Relaxed structures from a DFT study of an O vacancy holding one H in amorphous Ga2O3

They can include metastable forms and reference structures, such as a clean host or a free molecule. Learned potentials proposed many of the starting structures, and made any amorphous part.

A periodic cell (Ga72HO107, charge +1), relaxed in r2SCAN:
180
Lattice="12.8758 0 0 0 12.8758 0 0 0 12.8758" pbc="T T T"
O 0.061 3.099 0.039
O 1.725 0.792 0.137
Ga 1.119 7.662 0.132
Ga 11.005 9.532 0.117
O 2.973 3.508 0.154
O 7.948 6.231 0.282
O 2.562 8.934 0.282
O 1.202 11.072 0.338
Ga 11.337 2.253 0.707
O 12.55 8.697 0.801
Ga 1.545 2.457 0.863
Ga 4.746 3.172 0.908
O 2.603 6.512 0.898
Ga 3.857 7.863 0.928
O 8.32 12.113 0.927
O 12.031 0.499 1.028
O 4.666 1.284 1.105
Ga 6.999 10.81 1.086
O 10.775 4.369 1.211
Ga 6.803 7.387 1.164
O 6.351 4.126 1.273
O 9.533 2.106 1.425
O 7.542 9.065 1.43
Ga 12.22 5.462 1.537
O 10.392 9.455 1.898
Ga 8.865 0.539 2.131
Ga 1.292 10.587 2.099
O 5.624 11.511 2.096
Ga 2.644 5.193 2.188
O 4.644 8.663 2.421
Ga 5.53 0.452 2.524
O 3.874 3.789 2.525
O 0.815 4.867 2.519
O 11.739 2.381 2.649
O 11.386 6.762 2.564
Ga 11.917 8.526 2.608
O 1.581 2.353 2.727
O 6.319 6.476 2.734
O 7.199 1.199 2.767
Ga 7.012 4.735 2.848
Ga 8.852 9.266 2.845
O 2.816 11.236 2.761
Ga 11.979 0.27 2.88
Ga 10.013 3.258 2.99
O 0.947 8.885 2.981
Ga 4.372 10.448 3.02
O 8.824 4.77 3.061
O 12.826 11.428 3.156
O 10.166 12.809 3.309
O 3.351 6.356 3.503
Ga 0.129 3.382 3.553
O 8.82 7.565 3.641
O 8.004 10.675 3.588
Ga 10.082 6.047 3.706
Ga 3.191 2.474 3.762
Ga 4.977 7.254 3.792
O 4.43 0.982 3.91
O 11.191 4.441 4.065
O 6.423 3.672 4.257
O 9.244 2.2 4.416
O 11.372 9.136 4.376
Ga 7.403 2.038 4.507
Ga 1.954 8.457 4.47
H 3.483 8.781 4.558
O 12.255 0.901 4.658
O 6.115 8.402 4.751
Ga 12.569 10.491 4.776
O 4.62 11.057 4.806
Ga 10.369 0.744 5.09
O 2.298 1.392 5.122
Ga 7.684 7.463 5.133
O 6.929 0.31 5.22
O 3.101 3.836 5.206
Ga 7.858 11.496 5.175
O 0.399 3.819 5.335
Ga 3.111 5.664 5.287
Ga 3.596 12.776 5.294
O 10.704 6.495 5.442
O 1.66 6.888 5.395
O 4.985 6.098 5.523
O 1.081 9.574 5.678
Ga 10.548 8.286 5.823
Ga 5.353 9.746 5.85
Ga 11.821 4.948 5.865
O 7.739 5.706 5.857
Ga 0.565 0.177 5.963
Ga 6.218 4.527 5.967
O 9.373 12.149 5.965
O 12.066 11.661 6.085
O 2.115 11.946 6.05
Ga 1.72 2.82 6.185
O 8.736 8.571 6.165
O 6.902 10.54 6.508
O 6.846 2.708 6.561
Ga 6.303 0.838 6.863
O 10.374 1.419 6.887
O 4.55 0.368 6.986
O 4.527 8.698 7.121
O 0.576 1.567 7.16
Ga 1.325 7.118 7.228
Ga 1.909 10.389 7.206
O 12.784 5.984 7.251
O 11.265 9.131 7.265
O 10.984 4.218 7.425
O 2.979 6.145 7.423
Ga 5.029 6.91 7.513
Ga 9.358 0.058 7.665
O 5.238 4.922 7.727
Ga 8.278 6.066 7.687
O 6.905 7.382 7.683
Ga 7.581 9.179 7.679
Ga 11.706 10.883 7.814
O 2.388 3.185 7.875
O 7.678 0.69 8.071
Ga 11.024 2.535 8.173
O 1.463 8.66 8.215
O 3.495 10.778 8.233
O 0.602 11.327 8.154
Ga 7.792 2.678 8.33
Ga 3.383 4.601 8.316
O 9.871 6.666 8.308
O 7.707 4.565 8.552
Ga 11.497 5.675 8.586
Ga 3.907 12.559 8.619
O 10.584 12.092 8.709
Ga 1.273 1.994 8.901
Ga 10.561 8.492 8.926
O 8.918 9.256 8.926
Ga 4.565 9.343 9.004
O 6.416 9.88 9.148
O 2.291 0.397 9.225
O 9.408 2.402 9.228
O 12.324 2.246 9.405
O 6.191 2.627 9.355
O 4.738 7.452 9.418
Ga 5.958 4.472 9.485
O 11.918 7.385 9.514
O 11.713 9.969 9.655
Ga 0.47 8.966 9.83
Ga 1.059 12.002 9.778
O 5.277 12.61 9.875
O 4.019 4.425 9.999
O 12.275 4.921 10.171
Ga 7.875 9.766 10.415
O 1.574 2.966 10.514
O 1.556 10.403 10.532
Ga 10.804 11.789 10.635
Ga 5.778 1.6 10.845
O 4.242 9.705 10.838
O 8.95 11.169 10.763
O 12.646 12.715 10.824
O 6.403 5.571 10.896
Ga 5.757 7.309 10.947
Ga 12.627 3.254 10.993
Ga 9.186 2.077 11.073
O 7.431 8.108 11.117
Ga 5.211 11.245 11.118
O 3.94 1.487 11.206
Ga 3.26 3.241 11.202
Ga 12.181 6.492 11.184
O 0.807 7.752 11.183
O 7.443 1.092 11.419
O 9.947 0.457 11.536
O 10.291 6.072 11.591
O 10.824 2.933 11.757
O 8.438 3.702 11.849
O 9.94 8.718 11.799
Ga 8.911 7.266 11.929
Ga 8.325 12.42 11.937
O 5.512 3.246 11.999
Ga 2.612 10.353 12.018
O 6.742 10.969 12.087
O 11.368 11.153 12.34
Ga 6.89 4.508 12.387
Ga 9.978 4.492 12.433
O 3.889 11.676 12.394
Ga 12.871 12.332 12.649
Ga 3.471 0.521 12.729
O 5.351 7.441 12.828
O 0.02 6.097 12.873

A periodic cell (Ga72HO107, charge +1), relaxed in HSE06:
180
Lattice="12.8758 0 0 0 12.8758 0 0 0 12.8758" pbc="T T T"
O 0.064 3.093 0.031
O 1.73 0.797 0.145
O 2.977 3.501 0.143
Ga 1.114 7.666 0.121
Ga 11.01 9.528 0.131
O 7.939 6.241 0.281
O 2.562 8.926 0.254
O 1.195 11.075 0.346
Ga 11.346 2.26 0.72
O 12.558 8.7 0.814
Ga 1.547 2.461 0.86
Ga 4.744 3.174 0.903
O 2.599 6.521 0.908
Ga 3.852 7.869 0.921
O 8.31 12.125 0.926
O 12.033 0.502 1.035
O 4.667 1.289 1.108
Ga 6.993 10.821 1.089
O 10.788 4.365 1.201
Ga 6.799 7.395 1.16
O 6.343 4.137 1.273
O 9.543 2.112 1.439
O 7.532 9.075 1.436
Ga 12.219 5.468 1.532
O 10.394 9.446 1.907
Ga 8.861 0.548 2.125
Ga 1.285 10.593 2.108
O 5.625 11.513 2.11
Ga 2.642 5.204 2.196
O 4.636 8.663 2.417
Ga 5.526 0.455 2.526
O 3.862 3.792 2.512
O 0.814 4.874 2.511
O 11.389 6.761 2.565
Ga 11.921 8.522 2.616
O 1.583 2.372 2.722
O 11.745 2.383 2.658
O 6.323 6.48 2.729
O 7.195 1.198 2.77
Ga 7.02 4.74 2.841
Ga 8.849 9.264 2.843
O 2.816 11.223 2.753
Ga 11.967 0.262 2.883
Ga 10.02 3.258 2.998
O 0.945 8.895 2.994
Ga 4.37 10.448 3.027
O 8.831 4.771 3.054
O 12.821 11.428 3.164
O 10.156 12.824 3.306
Ga 0.134 3.394 3.545
O 3.362 6.355 3.509
O 8.823 7.567 3.645
O 8.015 10.669 3.6
Ga 10.086 6.047 3.702
Ga 3.188 2.481 3.759
Ga 4.982 7.255 3.783
O 4.422 0.982 3.906
O 11.191 4.444 4.062
O 6.442 3.68 4.258
O 9.242 2.205 4.422
O 11.384 9.13 4.383
Ga 7.404 2.041 4.5
Ga 1.959 8.464 4.474
H 3.495 8.783 4.55
O 12.242 0.88 4.661
O 6.112 8.391 4.755
Ga 12.574 10.487 4.781
O 4.61 11.049 4.812
Ga 10.363 0.752 5.091
O 2.306 1.405 5.118
Ga 7.686 7.461 5.131
O 6.931 0.32 5.223
O 3.089 3.848 5.196
Ga 7.86 11.503 5.174
O 0.392 3.813 5.328
Ga 3.125 5.671 5.291
Ga 3.591 12.787 5.299
O 10.712 6.492 5.433
O 1.685 6.899 5.405
O 4.991 6.09 5.53
O 1.098 9.588 5.676
Ga 10.549 8.279 5.818
Ga 5.357 9.741 5.846
Ga 11.823 4.946 5.863
O 7.739 5.711 5.861
Ga 0.551 0.174 5.97
Ga 6.225 4.534 5.967
O 9.368 12.167 5.961
O 12.073 11.648 6.095
O 2.107 11.961 6.051
Ga 1.718 2.825 6.177
O 8.741 8.558 6.163
O 6.911 10.526 6.494
O 6.835 2.718 6.565
Ga 6.3 0.853 6.859
O 10.385 1.413 6.897
O 4.553 0.368 6.986
O 4.547 8.699 7.128
O 0.588 1.568 7.153
O 12.788 5.985 7.245
Ga 1.333 7.113 7.234
Ga 1.905 10.399 7.207
O 11.261 9.128 7.258
O 11 4.215 7.425
O 2.983 6.146 7.435
Ga 5.037 6.913 7.524
Ga 9.36 0.061 7.663
O 5.237 4.931 7.736
Ga 8.279 6.065 7.687
O 6.911 7.38 7.681
Ga 7.588 9.171 7.669
Ga 11.703 10.874 7.82
O 2.382 3.195 7.866
O 7.682 0.703 8.055
Ga 11.016 2.54 8.18
O 1.452 8.659 8.211
O 3.495 10.778 8.222
O 0.597 11.324 8.16
Ga 7.785 2.683 8.332
Ga 3.385 4.599 8.316
O 9.876 6.654 8.296
O 7.7 4.568 8.548
Ga 11.506 5.673 8.58
Ga 3.901 12.556 8.615
O 10.559 12.063 8.71
Ga 1.275 1.995 8.889
Ga 10.569 8.48 8.911
O 8.923 9.235 8.919
Ga 4.579 9.351 9.003
O 6.43 9.878 9.136
O 2.283 0.394 9.222
O 9.401 2.411 9.229
O 12.326 2.245 9.396
O 6.193 2.633 9.359
O 4.758 7.462 9.427
Ga 5.955 4.473 9.486
O 11.911 7.371 9.511
O 11.716 9.954 9.646
Ga 0.473 8.967 9.826
Ga 1.052 12.001 9.78
O 5.261 12.612 9.875
O 4.016 4.412 9.997
O 12.267 4.915 10.173
Ga 7.878 9.75 10.393
O 1.571 2.963 10.502
O 1.551 10.407 10.535
Ga 10.791 11.779 10.641
Ga 5.779 1.612 10.849
O 4.241 9.73 10.823
O 8.945 11.136 10.792
O 12.637 12.697 10.829
O 6.397 5.561 10.905
Ga 12.626 3.247 10.986
Ga 5.77 7.301 10.954
Ga 9.183 2.068 11.071
O 7.441 8.105 11.121
Ga 5.2 11.261 11.126
O 3.947 1.492 11.214
Ga 3.249 3.234 11.196
Ga 12.171 6.486 11.18
O 0.789 7.752 11.179
O 7.44 1.086 11.407
O 9.925 0.44 11.516
O 10.285 6.053 11.588
O 10.825 2.913 11.76
O 9.968 8.687 11.824
O 8.444 3.691 11.863
Ga 8.919 7.257 11.935
Ga 8.306 12.409 11.932
O 5.526 3.238 12.006
Ga 2.603 10.363 12.02
O 6.723 10.999 12.101
O 11.362 11.145 12.343
Ga 6.897 4.499 12.391
Ga 9.989 4.474 12.426
O 3.874 11.685 12.392
Ga 3.471 0.529 12.734
Ga 12.855 12.323 12.653
O 5.349 7.453 12.826
O 0.01 6.109 12.871

A periodic cell (Ga72HO107, net moment 1 μB), relaxed in r2SCAN:
180
Lattice="12.8758 0 0 0 12.8758 0 0 0 12.8758" pbc="T T T"
O 0.047 3.079 0.033
O 2.994 3.346 0.006
Ga 1.069 7.597 0.105
O 1.698 0.716 0.186
O 2.557 8.842 0.224
Ga 11.12 9.432 0.17
O 1.217 11.049 0.334
O 7.869 6.302 0.413
Ga 11.332 2.204 0.689
Ga 3.847 7.675 0.698
Ga 1.563 2.426 0.79
O 2.518 6.391 0.794
Ga 4.64 3.013 0.886
Ga 3.133 12.746 0.886
O 11.966 0.431 1.022
O 12.694 8.745 0.958
O 8.357 12.101 0.998
O 6.219 4.086 1.228
O 10.73 4.341 1.185
O 4.489 1.16 1.316
Ga 6.621 7.433 1.253
Ga 7.006 10.848 1.283
O 9.537 2.08 1.441
O 7.561 9.074 1.406
Ga 12.166 5.428 1.52
O 10.452 9.434 1.918
O 4.912 8.197 2.091
Ga 1.266 10.573 2.09
Ga 8.875 0.536 2.166
Ga 2.593 5.182 2.182
O 5.632 11.625 2.248
O 2.824 11.643 2.409
O 3.798 3.767 2.471
O 0.773 4.834 2.478
O 11.748 2.346 2.622
O 11.41 6.741 2.593
Ga 5.566 0.548 2.723
O 1.578 2.316 2.693
Ga 11.964 8.495 2.684
O 7.236 1.277 2.817
Ga 7.01 4.657 2.784
Ga 8.869 9.244 2.776
Ga 11.985 0.272 2.887
O 6.485 6.408 2.938
Ga 10.017 3.22 2.986
O 8.819 4.701 3.046
O 1.062 8.978 3.086
Ga 4.26 10.623 3.091
O 0.017 11.46 3.2
O 10.181 12.787 3.331
Ga 0.126 3.355 3.525
O 3.291 6.321 3.491
O 8.012 10.675 3.522
O 8.901 7.58 3.617
Ga 10.066 6.001 3.679
Ga 4.957 7.193 3.718
Ga 3.16 2.501 3.784
O 11.18 4.405 4.045
O 4.439 1.09 4.087
O 6.393 3.654 4.238
O 9.272 2.184 4.447
O 11.48 9.124 4.409
H 3.589 8.701 4.482
Ga 7.431 2.075 4.594
Ga 2.049 8.476 4.554
O 12.245 0.936 4.661
O 6.04 8.435 4.685
Ga 12.663 10.497 4.826
O 4.434 11.199 4.927
Ga 7.61 7.447 4.966
Ga 10.371 0.715 5.099
Ga 7.837 11.49 5.125
O 6.895 0.293 5.219
O 2.228 1.446 5.164
O 3.096 3.855 5.218
O 0.408 3.876 5.286
Ga 3.089 5.68 5.29
O 10.707 6.47 5.409
O 1.654 6.914 5.432
Ga 3.569 0.042 5.517
O 4.944 6.134 5.511
O 1.215 9.647 5.729
O 7.716 5.722 5.758
Ga 10.503 8.263 5.757
Ga 5.266 9.782 5.783
Ga 6.193 4.56 5.914
Ga 11.816 4.949 5.858
O 9.349 12.115 5.944
Ga 0.517 0.252 6.003
O 8.683 8.535 6.06
O 12.048 11.683 6.079
Ga 1.672 2.889 6.204
O 2.054 12.053 6.155
O 6.854 10.529 6.417
O 6.904 2.686 6.511
Ga 6.29 0.832 6.883
O 10.371 1.369 6.897
O 4.476 8.768 7.113
O 4.527 0.504 7.163
O 0.445 1.685 7.165
O 11.249 9.122 7.186
O 12.796 5.953 7.266
Ga 1.32 7.115 7.276
Ga 1.967 10.481 7.299
O 10.997 4.19 7.414
O 2.995 6.163 7.444
Ga 4.988 6.957 7.493
Ga 9.331 0.015 7.649
Ga 8.275 6.087 7.564
O 6.877 7.372 7.625
Ga 7.546 9.155 7.551
O 5.248 4.896 7.66
Ga 11.644 10.863 7.782
O 2.34 3.233 7.883
O 7.679 0.665 8.06
Ga 11.068 2.499 8.153
O 9.872 6.667 8.181
O 0.521 11.245 8.186
Ga 7.893 2.689 8.263
Ga 3.405 4.604 8.32
O 1.45 8.649 8.259
O 7.751 4.576 8.423
O 3.495 10.927 8.353
Ga 11.496 5.646 8.603
O 10.489 12.008 8.717
Ga 10.517 8.447 8.8
O 8.914 9.302 8.779
Ga 1.218 2.039 8.923
Ga 3.891 12.86 8.934
Ga 4.559 9.444 9.007
O 2.076 0.381 9.125
O 6.427 9.849 9.058
O 9.449 2.369 9.222
O 6.384 2.63 9.349
Ga 6.013 4.429 9.382
O 4.786 7.488 9.384
O 12.295 2.267 9.459
O 11.848 7.378 9.466
O 11.616 9.936 9.645
Ga 0.392 8.958 9.818
Ga 0.974 11.974 9.788
O 4.089 4.463 9.979
O 5.422 12.457 9.962
O 12.193 4.992 10.244
O 4.016 1.56 10.268
Ga 7.844 9.696 10.261
O 1.557 3.023 10.505
O 1.491 10.38 10.533
Ga 10.776 11.632 10.643
Ga 5.82 1.466 10.701
Ga 5.861 7.196 10.849
O 12.564 12.664 10.84
O 6.485 5.437 10.858
O 4.247 9.733 10.86
Ga 9.164 1.933 11.045
Ga 3.335 3.09 11.038
Ga 12.609 3.334 11.006
O 7.547 8.043 11.032
O 8.987 10.851 11.015
O 0.606 7.813 11.225
Ga 11.833 6.647 11.251
Ga 5.18 11.262 11.317
O 7.46 0.959 11.376
O 10.007 5.829 11.399
O 9.898 0.286 11.478
O 10.782 2.822 11.77
O 8.348 3.499 11.933
O 10.43 8.177 11.948
Ga 2.617 10.257 11.948
O 5.432 2.967 11.989
Ga 8.881 7.166 12.019
Ga 8.283 12.276 11.985
Ga 6.773 4.306 12.332
O 6.687 11.028 12.286
Ga 9.877 4.355 12.426
O 11.399 11.034 12.35
O 3.766 11.662 12.445
O 5.349 7.288 12.621
Ga 12.842 12.288 12.646
O 12.71 6.143 12.855

A periodic cell (Ga72HO107, net moment 1 μB), relaxed in HSE06:
180
Lattice="12.8758 0 0 0 12.8758 0 0 0 12.8758" pbc="T T T"
O 0.051 3.062 0.021
Ga 1.07 7.589 0.092
O 1.699 0.704 0.206
O 2.559 8.823 0.195
Ga 11.127 9.417 0.176
O 7.889 6.347 0.439
O 1.202 11.036 0.351
Ga 11.34 2.207 0.697
Ga 3.849 7.671 0.691
Ga 1.565 2.418 0.785
O 2.524 6.389 0.797
Ga 4.633 3.006 0.884
Ga 3.139 12.747 0.892
O 11.968 0.431 1.031
O 12.691 8.718 0.96
O 8.343 12.123 0.994
O 6.218 4.079 1.215
O 10.745 4.334 1.18
O 4.49 1.159 1.326
Ga 6.621 7.449 1.253
Ga 7.002 10.866 1.285
O 7.547 9.097 1.424
O 9.548 2.088 1.453
Ga 12.164 5.437 1.517
O 10.452 9.422 1.92
O 4.907 8.191 2.085
Ga 1.269 10.597 2.112
Ga 8.87 0.548 2.164
Ga 2.591 5.189 2.188
O 5.638 11.632 2.267
O 2.83 11.65 2.411
O 3.79 3.769 2.458
O 0.771 4.845 2.474
O 11.756 2.346 2.631
O 11.409 6.741 2.594
Ga 5.567 0.553 2.732
O 1.583 2.339 2.686
Ga 11.965 8.492 2.685
O 7.235 1.281 2.823
Ga 7.015 4.662 2.768
Ga 8.867 9.247 2.777
Ga 11.971 0.27 2.894
O 6.478 6.405 2.924
Ga 10.024 3.224 2.991
O 8.823 4.703 3.036
O 1.058 8.997 3.091
Ga 4.262 10.63 3.102
O 0.013 11.466 3.215
O 10.169 12.806 3.332
Ga 0.13 3.369 3.515
O 3.298 6.322 3.494
O 8.031 10.678 3.536
O 8.896 7.585 3.622
Ga 10.063 6.005 3.675
Ga 4.962 7.191 3.708
Ga 3.159 2.508 3.782
O 11.178 4.411 4.041
O 4.437 1.096 4.088
O 6.411 3.667 4.235
O 11.488 9.118 4.41
O 9.271 2.195 4.453
H 3.593 8.713 4.479
Ga 7.433 2.085 4.593
Ga 2.047 8.484 4.554
O 12.232 0.916 4.669
O 6.037 8.426 4.689
Ga 12.662 10.492 4.832
O 4.432 11.198 4.938
Ga 7.612 7.453 4.973
Ga 10.364 0.73 5.102
Ga 7.843 11.499 5.129
O 6.901 0.302 5.221
O 2.236 1.455 5.157
O 3.076 3.868 5.204
O 0.395 3.866 5.282
Ga 3.1 5.688 5.29
O 10.71 6.47 5.4
O 1.674 6.924 5.44
Ga 3.566 0.051 5.519
O 4.948 6.128 5.513
O 1.227 9.661 5.726
O 7.714 5.731 5.763
Ga 10.505 8.258 5.754
Ga 5.27 9.78 5.782
Ga 6.199 4.571 5.909
Ga 11.813 4.948 5.854
O 9.347 12.137 5.944
Ga 0.505 0.245 6.009
O 8.69 8.53 6.063
O 12.056 11.669 6.092
Ga 1.668 2.889 6.196
O 2.05 12.066 6.156
O 6.863 10.518 6.406
O 6.899 2.695 6.508
Ga 6.291 0.846 6.876
O 10.381 1.37 6.909
O 4.494 8.769 7.121
O 4.533 0.502 7.161
O 0.463 1.678 7.161
O 11.244 9.121 7.182
O 12.798 5.958 7.259
Ga 1.327 7.111 7.28
Ga 1.965 10.493 7.298
O 11.01 4.191 7.414
O 3 6.166 7.451
Ga 4.995 6.96 7.502
Ga 7.55 9.154 7.548
Ga 8.275 6.09 7.565
O 6.882 7.375 7.617
Ga 9.337 0.022 7.652
O 5.247 4.904 7.661
Ga 11.646 10.855 7.791
O 2.335 3.242 7.872
O 7.685 0.68 8.045
Ga 11.058 2.509 8.162
O 9.876 6.658 8.172
O 0.521 11.242 8.194
Ga 7.887 2.696 8.263
Ga 3.405 4.603 8.315
O 1.437 8.646 8.255
O 3.495 10.925 8.346
O 7.742 4.581 8.418
Ga 11.504 5.647 8.597
O 10.475 11.988 8.716
Ga 10.522 8.436 8.789
O 8.916 9.279 8.778
Ga 1.222 2.037 8.913
Ga 3.884 12.858 8.926
Ga 4.572 9.45 9.007
O 2.071 0.377 9.145
O 6.438 9.852 9.055
O 9.441 2.378 9.222
O 6.387 2.638 9.35
Ga 6.007 4.43 9.377
O 4.811 7.492 9.391
O 12.297 2.265 9.45
O 11.84 7.367 9.467
O 11.619 9.926 9.638
Ga 0.394 8.954 9.817
Ga 0.966 11.969 9.796
O 4.086 4.458 9.973
O 5.399 12.459 9.975
O 4.02 1.575 10.232
O 12.178 4.983 10.242
Ga 7.852 9.678 10.253
O 1.554 3.026 10.49
O 1.484 10.379 10.541
Ga 10.764 11.624 10.647
Ga 5.816 1.458 10.682
O 4.241 9.747 10.85
O 6.472 5.414 10.873
Ga 5.874 7.182 10.859
O 12.555 12.641 10.851
Ga 9.166 1.926 11.041
Ga 3.327 3.084 11.023
Ga 12.608 3.328 10.998
O 7.556 8.031 11.028
O 8.967 10.852 11.009
Ga 11.831 6.639 11.249
O 0.598 7.805 11.217
Ga 5.171 11.262 11.326
O 7.459 0.958 11.356
O 10.011 5.826 11.421
O 9.886 0.277 11.468
O 10.784 2.811 11.774
O 8.357 3.488 11.94
O 5.43 2.931 11.992
Ga 8.89 7.168 12.03
O 10.435 8.173 11.95
Ga 2.61 10.255 11.951
Ga 8.27 12.277 11.979
Ga 6.762 4.25 12.316
O 6.674 11.049 12.298
Ga 9.885 4.343 12.426
O 11.382 11.022 12.355
O 3.757 11.652 12.456
O 5.355 7.299 12.621
Ga 12.822 12.268 12.656
O 12.713 6.136 12.85
O 2.998 3.323 12.866

A periodic cell (Ga72HO107, charge -1), relaxed in r2SCAN:
180
Lattice="12.8758 0 0 0 12.8758 0 0 0 12.8758" pbc="T T T"
O 0.069 3.115 0.071
Ga 1.106 7.606 0.101
Ga 11.193 9.449 0.135
O 1.753 0.795 0.188
O 2.985 3.506 0.178
O 2.588 8.825 0.192
O 7.913 6.267 0.365
Ga 3.919 7.647 0.444
O 1.3 11.079 0.494
Ga 11.37 2.194 0.71
O 2.583 6.402 0.787
Ga 1.565 2.474 0.888
Ga 4.744 3.198 0.942
O 12.709 8.693 0.928
O 12.055 0.453 1.034
O 4.657 1.307 1.147
O 8.306 12.082 1.054
O 10.762 4.381 1.24
Ga 6.694 7.447 1.171
O 6.277 4.275 1.32
Ga 6.916 10.823 1.305
O 7.626 9.081 1.37
O 9.572 2.068 1.468
Ga 12.22 5.47 1.545
O 5.053 8.218 1.782
O 10.488 9.48 1.851
Ga 8.879 0.521 2.197
Ga 2.651 5.266 2.227
O 5.433 11.525 2.207
Ga 1.543 10.722 2.298
O 3.859 3.857 2.549
O 0.826 4.892 2.533
Ga 5.511 0.486 2.595
O 11.779 2.377 2.642
O 11.463 6.783 2.618
Ga 12.003 8.56 2.671
O 7.2 1.209 2.796
O 1.593 2.373 2.76
Ga 8.934 9.292 2.763
Ga 12.028 0.331 2.909
Ga 7.017 4.754 2.915
Ga 10.025 3.239 3.004
O 8.841 4.747 3.089
O 6.531 6.544 3.069
O 1.015 9.007 3.147
Ga 3.88 10.764 3.112
O 0.075 11.543 3.252
O 10.228 12.791 3.338
O 3.411 6.432 3.525
Ga 4.882 7.555 3.504
H 3.829 9.136 3.527
O 7.991 10.678 3.503
Ga 0.136 3.407 3.576
O 8.94 7.609 3.592
Ga 10.113 6.043 3.687
Ga 3.199 2.576 3.811
O 4.405 1.102 3.942
O 11.206 4.423 4.073
O 6.395 3.65 4.276
O 11.201 9.244 4.318
O 9.243 2.167 4.425
Ga 7.39 2.031 4.561
O 12.259 0.982 4.7
O 5.94 8.493 4.694
Ga 1.855 8.629 4.749
Ga 7.48 7.35 4.782
Ga 12.391 10.592 4.802
O 4.523 11.364 4.796
Ga 10.372 0.711 5.122
Ga 7.759 11.45 5.133
O 6.872 0.28 5.194
O 2.31 1.496 5.19
O 3.09 3.939 5.237
Ga 3.21 5.776 5.326
Ga 3.558 0.039 5.412
O 0.391 3.847 5.359
O 10.72 6.505 5.424
O 1.698 6.921 5.441
O 5.027 6.12 5.712
Ga 10.355 8.296 5.71
O 7.689 5.695 5.783
O 0.667 9.587 5.815
Ga 5.02 9.806 5.794
Ga 11.815 4.96 5.898
O 3.179 9.273 5.886
O 9.291 12.126 5.923
Ga 0.51 0.213 6.028
Ga 6.193 4.504 5.993
O 8.502 8.407 6.005
O 2.03 11.982 6.009
O 11.92 11.792 6.123
Ga 1.712 2.903 6.242
O 6.764 10.554 6.423
O 6.839 2.61 6.53
Ga 6.281 0.758 6.86
O 10.326 1.391 6.926
O 4.509 0.414 7.081
Ga 1.974 10.312 7.09
O 0.557 1.615 7.21
O 11.043 9.196 7.152
O 12.809 5.941 7.286
Ga 1.35 7.083 7.291
O 5.246 8.788 7.381
Ga 7.366 8.998 7.42
O 10.981 4.195 7.456
O 3.016 6.173 7.514
Ga 8.333 5.953 7.572
Ga 5.139 6.867 7.567
Ga 9.336 12.844 7.642
O 5.255 4.799 7.776
Ga 11.684 10.863 7.806
O 2.382 3.224 7.932
O 7.002 7.164 7.987
O 7.66 0.592 8.066
O 0.604 11.259 8.125
Ga 11.006 2.507 8.219
O 9.883 6.639 8.19
Ga 7.835 2.547 8.307
O 1.443 8.622 8.269
O 3.506 10.751 8.28
O 7.782 4.409 8.387
Ga 3.418 4.617 8.382
Ga 11.513 5.671 8.625
O 8.742 9.311 8.684
O 10.524 12.048 8.749
Ga 3.893 12.529 8.702
Ga 10.42 8.461 8.761
Ga 1.272 2.015 8.955
Ga 4.547 9.325 9.115
O 2.257 0.389 9.242
O 9.41 2.299 9.294
O 12.328 2.304 9.449
O 6.256 2.527 9.38
Ga 6.06 4.354 9.438
O 4.748 7.4 9.445
O 11.799 7.42 9.465
O 11.614 9.946 9.596
O 6.245 10.123 9.618
Ga 1.022 11.971 9.748
Ga 0.391 8.965 9.814
O 5.244 12.632 9.948
O 4.096 4.418 10.051
O 12.249 5.009 10.247
Ga 7.898 9.728 10.274
O 1.585 3.01 10.552
O 1.427 10.409 10.613
Ga 6.014 7.152 10.74
Ga 10.813 11.707 10.674
O 6.693 5.435 10.763
O 12.65 12.711 10.847
Ga 5.781 1.509 10.859
O 4.088 9.676 10.908
Ga 12.632 3.343 11.024
O 7.641 8.057 11.044
O 9.051 10.859 11.049
Ga 9.147 1.94 11.135
Ga 5.279 11.125 11.102
O 3.937 1.513 11.226
Ga 3.287 3.261 11.233
Ga 11.885 6.661 11.249
O 0.633 7.792 11.202
O 7.437 0.958 11.44
O 10.071 5.81 11.412
O 9.888 0.298 11.571
O 10.824 2.819 11.793
O 10.493 8.181 11.925
O 8.395 3.514 12.033
Ga 8.964 7.166 11.987
Ga 2.603 10.334 12.03
Ga 8.266 12.249 12.042
O 5.535 3.237 12.051
O 11.509 11.05 12.319
O 6.668 11.073 12.305
Ga 6.897 4.506 12.415
O 3.881 11.678 12.364
Ga 9.946 4.356 12.469
O 5.429 7.101 12.486
Ga 3.501 0.513 12.728
Ga 0.079 12.287 12.676
O 12.769 6.116 12.851
